Relaxed surfaces of CdSAl4Sb4 (I-4)

Miller indices refer to the conventional cell with roughly a = 9.5 Å, c = 6.0 Å. A slab's termination, or an adsorbate's site, needn't be the most stable one. Unless it was free, the lattice is the bulk crystal's, which may come from another functional.

A (312) slab (20 Al, 5 Cd, 5 S and 20 Sb atoms), relaxed in r2SCAN+rVV10 with the first 10 atoms held:
50
Lattice="7.3317 0 0 2.4303 17.2859 0 0 0 23.1314" pbc="T T F"
Al 3.595 10.303 11.425
Sb 8.458 16.387 11.435
Al 1.376 3.393 11.549
Al 3.657 0.163 11.577
S 3.666 2.59 11.564
Sb 1.365 5.993 11.588
Cd 6.106 6.911 11.564
Sb 6.126 9.66 11.555
Sb 3.575 12.892 11.679
Al 8.466 13.786 11.706
Sb 3.508 12.948 6.622
Sb 1.457 6.519 6.84
Sb 4.163 2.647 6.893
Sb 6.122 9.662 7.079
S 8.611 16.391 7.448
Cd 1.697 3.826 7.528
Al 6.433 7.134 7.704
Al 4.163 0.248 7.781
Al 3.822 10.672 7.879
Al 8.893 14.112 7.859
Cd 4.614 13.639 9.181
Sb 4.764 6.001 9.344
Al 2.335 6.998 9.274
Al 7.408 10.307 9.328
Al 9.758 17.282 9.306
Sb 7.352 2.609 9.41
Al 4.828 3.354 9.373
Sb 4.897 16.427 9.389
S 2.422 9.529 9.451
Sb 7.31 12.909 9.514
Sb 7.278 2.493 13.634
Sb 2.388 9.537 13.621
Sb 4.87 16.374 13.633
Al 4.789 3.392 13.651
S 7.336 12.995 13.722
Al 2.407 6.939 13.794
Al 7.277 10.495 13.817
Al 4.974 13.738 13.826
Sb 4.827 6.005 13.876
Cd 9.487 16.985 14.027
Al 1.507 3.814 15.19
Al 6.597 7.242 15.278
Al 8.816 14.075 15.333
Al 3.874 0.152 15.504
Cd 4.12 10.598 15.503
S 1.24 6.066 15.639
Sb 3.756 2.759 16.026
Sb 3.838 13.271 16.164
Sb 6.618 9.648 16.253
Sb 8.382 16.313 16.571

A (120) slab (20 Al, 5 Cd, 5 S and 20 Sb atoms), relaxed in r2SCAN+rVV10:
50
Lattice="5.9947 0 0 0 21.159 0 0 0 23.1197" pbc="T T F"
Sb 1.591 0.143 6.52
Sb 1.306 12.443 6.926
Sb 1.2 17.154 6.897
Sb 1.481 8.387 6.965
Cd 2.592 14.877 7.545
S 1.537 4.179 7.62
Al 2.711 19.148 7.593
Al 2.615 2.091 7.828
Al 2.728 10.525 7.875
Al 2.554 6.21 7.98
Cd 0.379 21.114 9.097
Al 0.041 8.66 9.212
Sb 4.732 6.372 9.314
Al 0.121 12.618 9.279
Al 0.241 16.938 9.345
S 4.57 10.578 9.382
Sb 4.664 14.82 9.379
Sb 4.608 2.104 9.483
Al 0.154 4.181 9.502
Sb 4.564 18.994 9.471
Sb 1.535 8.655 11.377
Al 3.219 10.694 11.413
Sb 1.607 12.751 11.471
Al 3.068 14.963 11.477
Cd 3.056 6.348 11.56
S 1.622 16.927 11.56
Al 3.068 18.891 11.642
Sb 1.607 21.104 11.649
Al 3.219 2.002 11.707
Sb 1.535 4.041 11.743
Al 0.154 8.514 13.618
Sb 4.608 10.591 13.637
Sb 4.564 14.861 13.649
S 4.57 2.118 13.738
Sb 4.664 19.035 13.741
Al 0.121 0.077 13.841
Sb 4.732 6.323 13.805
Al 0.241 16.916 13.775
Al 0.041 4.035 13.908
Cd 0.379 12.741 14.022
Al 2.554 6.486 15.14
Al 2.728 2.17 15.244
Al 2.615 10.604 15.292
S 1.537 8.516 15.5
Al 2.711 14.706 15.527
Cd 2.592 18.978 15.575
Sb 1.306 0.252 16.194
Sb 1.481 4.309 16.155
Sb 1.2 16.7 16.223
Sb 1.591 12.552 16.6

A (312) slab (40 Al, 10 Cd, 10 S and 40 Sb atoms), relaxed in r2SCAN+rVV10 with the first 40 atoms held:
100
Lattice="7.3317 0 0 -2.4711 34.5718 0 0 0 24.9955" pbc="T T F"
Al 6.045 6.84 11.172
Sb 3.577 12.924 11.182
Al 1.144 24.126 11.172
Sb -1.325 30.21 11.182
Sb 3.816 2.53 11.334
Cd 1.225 3.449 11.311
Sb 1.245 6.197 11.301
Al 1.206 13.986 11.324
S 1.215 16.413 11.311
Al -1.075 17.216 11.295
Sb -1.086 19.815 11.334
Cd 3.656 20.734 11.311
Sb 3.675 23.483 11.301
Al 3.637 31.272 11.324
S 3.645 33.699 11.311
Al 1.355 34.502 11.295
Sb 6.026 9.429 11.425
Sb 1.124 26.715 11.425
Al 3.585 10.323 11.452
Al -1.316 27.609 11.452
Sb 4.802 6.013 13.299
Al 2.369 17.214 13.289
Sb -0.099 23.299 13.299
Al 4.8 34.5 13.289
Al 2.432 7.075 13.441
S 2.441 9.501 13.428
Al 0.151 10.305 13.413
Cd 4.881 13.823 13.428
Sb 4.901 16.572 13.419
Al 4.862 24.361 13.441
S 4.871 26.787 13.428
Al 2.581 27.591 13.413
Cd -0.02 31.109 13.428
Sb -0.001 33.858 13.419
Sb -0.081 2.518 13.543
Sb 0.14 12.904 13.452
Sb 2.35 19.803 13.543
Sb 2.57 30.19 13.452
Al 4.811 3.412 13.57
Al -0.091 20.698 13.57
Sb 0.906 6.079 7.303
Sb 0.243 2.893 8.623
Sb 2.542 19.973 8.659
Sb 0.329 13.462 8.852
Sb 5.375 26.947 8.917
Sb 2.753 30.661 8.883
Sb 2.874 9.434 9.031
Sb 4.98 16.602 9.014
Sb 0.109 33.889 9.019
Al 2.791 6.642 9.085
Al 0.563 7.978 9.073
S 4.98 5.978 9.269
S 0.057 23.312 9.28
Cd 0.377 10.833 9.563
Al 5.281 14.087 9.63
Cd 2.836 27.977 9.587
Al 0.402 31.371 9.62
Al 0.265 0.431 9.712
Al 5.407 3.742 9.664
Al 0.479 21.063 9.712
Al 5.395 24.519 9.665
Al 2.703 17.643 9.813
Cd 6.66 6.788 15.218
S 3.856 2.516 15.546
Sb 5.988 9.501 15.49
Sb 1.156 16.438 15.472
Sb 3.653 23.267 15.499
Sb 1.163 26.708 15.529
Al -1.334 27.586 15.547
Sb 3.664 33.762 15.535
Al 3.627 0.12 15.63
Al 3.447 10.267 15.591
S -1.221 19.898 15.574
Al 1.411 3.758 15.699
Al 1.193 13.838 15.679
Al 6.046 17.402 15.687
Al 3.732 20.622 15.703
Al 3.616 31.11 15.684
Sb 3.613 12.893 15.751
Sb -1.287 30.205 15.751
Cd 0.948 23.91 15.887
Sb 1.909 6.385 15.999
Al 6.133 2.18 16.084
Al 0.348 10.759 16.994
Al 5.377 14.167 17.13
Al 2.725 28.002 17.091
Al 0.264 20.966 17.19
Al 0.488 31.414 17.16
Cd 0.667 0.34 17.442
Cd 2.888 17.502 17.355
Al 5.087 24.331 17.368
S 0.013 13.009 17.509
S 2.467 30.263 17.541
Sb 2.297 9.244 17.668
Sb 4.972 26.937 17.912
Sb 0.208 3.068 18.013
Sb 2.608 20.17 18.049
Sb 5.386 16.571 18.12
Sb 0.618 33.83 18.114
Sb -0.162 23.212 18.421

A (100) slab (12 Al, 3 Cd, 3 S and 12 Sb atoms), relaxed in r2SCAN+rVV10:
30
Lattice="5.9947 0 0 0 9.4626 0 0 0 29.7429" pbc="T T F"
Sb 1.593 6.208 7.69
Al 0.001 4.406 8.536
Sb 4.518 2.36 8.668
Cd 3.02 4.598 9.746
Al 0.515 7.495 9.662
S 1.466 0.01 10.257
Al 5.932 1.753 10.871
Sb 4.428 6.697 11.037
Sb 1.395 3.728 11.929
Al 2.811 8.625 11.968
Sb 4.412 1.012 12.873
Al 5.84 5.585 13.006
Al 3.028 2.987 13.894
Sb 1.525 7.371 13.906
Cd 0.012 0 14.871
S 4.466 4.731 14.871
Sb 1.525 2.092 15.837
Al 3.028 6.475 15.849
Al 5.84 3.877 16.737
Sb 4.412 8.451 16.87
Al 2.811 0.838 17.775
Sb 1.395 5.734 17.814
Sb 4.428 2.765 18.706
Al 5.932 7.709 18.871
S 1.466 9.452 19.486
Cd 3.02 4.865 19.996
Al 0.515 1.968 20.081
Sb 4.518 7.103 21.075
Al 0.001 5.057 21.207
Sb 1.593 3.255 22.053

A (101) slab (12 Al, 3 Cd, 3 S and 12 Sb atoms), relaxed in r2SCAN+rVV10 with the first 13 atoms held:
30
Lattice="7.3317 0 0 1.2254 7.2286 0 0 0 28.7756" pbc="T T F"
Cd 0 0 11.458
Sb 4.741 0.459 12.254
Al 4.9 5.301 12.318
Sb 2.53 5.683 13.319
Al 1.286 3.418 13.607
Sb 6.087 3.839 14.11
Al 4.731 1.664 14.557
S 2.441 2.062 15.256
Al 2.521 7.162 15.476
Sb 6.187 0.336 16.275
Cd 6.106 5.158 16.522
Sb 3.516 5.617 17.318
Al 2.449 3.231 17.382
Sb 7.169 2.852 6.795
Al 6.255 0.745 7.848
Sb 3.613 0.824 7.909
Sb 1.241 5.877 8.976
Al 3.837 5.905 9.017
Al 7.19 3.643 9.235
S 4.899 4.154 10.226
Al 3.662 1.958 10.309
Sb 1.248 2.452 11.185
Sb 7.406 3.611 18.543
Al 6.18 1.298 18.695
Sb 3.565 1.591 19.138
Al 3.351 6.662 19.745
Al 6.891 5.545 20.202
S 8.445 7.222 20.335
Cd 3.994 3.541 20.923
Sb 4.851 5.891 21.867

A (312) slab (32 Al, 8 Cd, 8 S and 32 Sb atoms), relaxed in r2SCAN+rVV10 with the first 24 atoms held:
80
Lattice="7.3317 0 0 2.4303 17.2859 0 0 0 29.4844" pbc="T T F"
Sb 3.575 12.892 11.679
Al 8.466 13.786 11.706
Al 4.82 3.392 13.543
Sb 2.352 9.476 13.553
Cd 0 0 13.682
Sb 7.351 2.749 13.673
Al 7.313 10.538 13.695
S 7.322 12.964 13.682
Al 5.032 13.768 13.666
Sb 5.021 16.367 13.705
Sb 4.8 5.98 13.797
Al 2.36 6.875 13.824
Sb 3.577 2.564 15.671
Al 8.476 13.766 15.661
Al 1.206 3.626 15.813
S 1.215 6.053 15.8
Al 6.257 6.856 15.784
Sb 6.246 9.455 15.823
Cd 3.656 10.374 15.8
Sb 3.675 13.123 15.79
Sb 8.456 16.355 15.914
Al 6.016 17.249 15.941
Al 2.369 6.854 17.778
Sb 7.233 12.939 17.788
Sb 3.53 12.954 6.602
Sb 4.178 2.618 6.843
Sb 1.5 6.508 6.786
Sb 6.163 9.664 7.018
S 8.623 16.374 7.393
Cd 1.729 3.821 7.519
Al 6.475 7.128 7.642
Al 4.182 0.238 7.771
Al 3.869 10.672 7.839
Al 8.91 14.109 7.841
Al 2.405 7.036 9.2
Cd 4.624 13.607 9.17
Al 4.857 3.346 9.312
Sb 4.814 5.998 9.279
Al 7.439 10.307 9.267
Al 2.432 17.264 9.254
Sb 7.377 2.589 9.387
S 2.46 9.551 9.41
Sb 4.905 16.397 9.375
Sb 7.33 12.908 9.506
Al 3.609 10.276 11.422
Sb 8.513 16.414 11.418
Al 3.671 0.137 11.532
S 3.709 2.567 11.471
Al 1.399 3.399 11.511
Sb 1.432 6.024 11.493
Sb 6.163 9.636 11.484
Cd 6.132 6.862 11.554
Cd 4.903 3.496 17.921
Al 4.839 14 17.94
Sb 7.487 2.509 17.959
Sb 4.944 6.255 17.976
S 4.879 16.439 18.009
Al 2.56 17.164 17.966
Sb 2.403 9.464 18.1
Al 7.251 10.315 18.082
Sb 1.178 6.071 19.979
Sb 3.674 12.908 20.023
S 6.134 9.538 20.112
Sb 8.483 16.328 20.078
Al 6.002 17.248 20.094
Sb 3.616 2.575 20.225
Al 1.174 3.471 20.171
Al 6.082 7.053 20.24
Al 3.757 10.266 20.265
Cd 8.298 13.524 20.383
Al 0.298 0.364 21.615
Al 5.381 3.8 21.664
Al 7.626 10.609 21.717
Cd 2.907 7.139 21.869
Al 5.094 13.993 21.891
S 7.355 2.619 22.037
Sb 4.972 16.596 22.458
Sb 2.625 9.796 22.606
Sb 5.402 6.194 22.663
Sb 7.186 12.863 22.925

A (120) slab (32 Al, 8 Cd, 8 S and 32 Sb atoms), relaxed in r2SCAN+rVV10 with the first 24 atoms held:
80
Lattice="5.9947 0 0 0 21.159 0 0 0 29.4674" pbc="T T F"
Sb 1.573 0.014 11.698
Al 3.107 2.113 11.686
Al 0.109 16.93 13.55
Sb 4.571 19.029 13.538
Al 5.885 0.126 13.679
S 4.496 2.116 13.676
Al 5.885 4.106 13.673
Sb 4.421 10.441 13.69
Cd 0 12.695 13.676
Sb 4.421 14.949 13.661
Sb 4.571 6.362 13.814
Al 0.109 8.461 13.802
Al 3.107 2.119 15.666
Sb 1.573 4.218 15.654
Sb 1.424 0.138 15.777
Al 2.888 6.474 15.795
S 1.499 8.464 15.792
Al 2.888 10.454 15.789
Sb 1.424 16.789 15.806
Cd 2.997 19.043 15.792
Sb 1.573 12.71 15.93
Al 3.107 14.808 15.918
Al 0.109 8.466 17.782
Sb 4.571 10.565 17.77
Sb 1.402 0.19 6.525
Sb 1.206 12.469 6.841
Sb 1.122 17.144 6.803
Sb 1.354 8.464 7.019
S 1.463 4.209 7.482
Al 2.56 19.192 7.519
Cd 2.493 14.878 7.55
Al 2.518 2.12 7.787
Al 2.435 6.25 7.936
Al 2.631 10.588 7.882
Sb 4.635 6.396 9.215
Al 0.026 12.63 9.196
Al 0.059 16.958 9.197
Cd 0.301 21.151 9.163
Al 5.915 8.69 9.27
Al 0.066 4.211 9.354
S 4.459 10.612 9.412
Sb 4.543 14.82 9.42
Sb 4.432 19.041 9.372
Sb 4.508 2.137 9.456
Al 3.089 10.645 11.44
Sb 1.525 12.74 11.367
Cd 3.031 6.421 11.511
Sb 1.389 8.64 11.466
Al 2.911 14.991 11.5
S 1.476 16.953 11.46
Al 2.914 18.9 11.521
Sb 1.449 4.14 11.586
Sb 4.446 6.44 17.882
Al 5.911 12.838 17.946
Sb 4.386 1.94 18.001
Cd 0.034 4.159 17.957
S 4.473 14.786 18.008
Al 5.908 16.748 17.967
Al 0.092 21.093 18.027
Sb 4.522 18.998 18.101
Sb 1.511 8.443 20.012
Sb 1.546 16.919 20.048
Al 3.063 6.369 20.113
Sb 1.434 12.698 20.095
S 1.462 21.127 20.055
Al 2.918 1.89 20.197
Sb 1.638 4.184 20.252
Cd 3.298 10.588 20.304
Al 3.056 14.781 20.27
Al 3.023 19.109 20.271
Al 5.432 4.329 21.532
Al 5.629 21.151 21.585
Al 5.516 8.46 21.681
Al 5.557 12.546 21.948
Cd 5.49 16.861 21.917
S 4.461 6.371 21.985
Sb 4.352 2.115 22.448
Sb 4.203 19.27 22.627
Sb 4.12 14.594 22.665
Sb 4.399 10.39 22.942
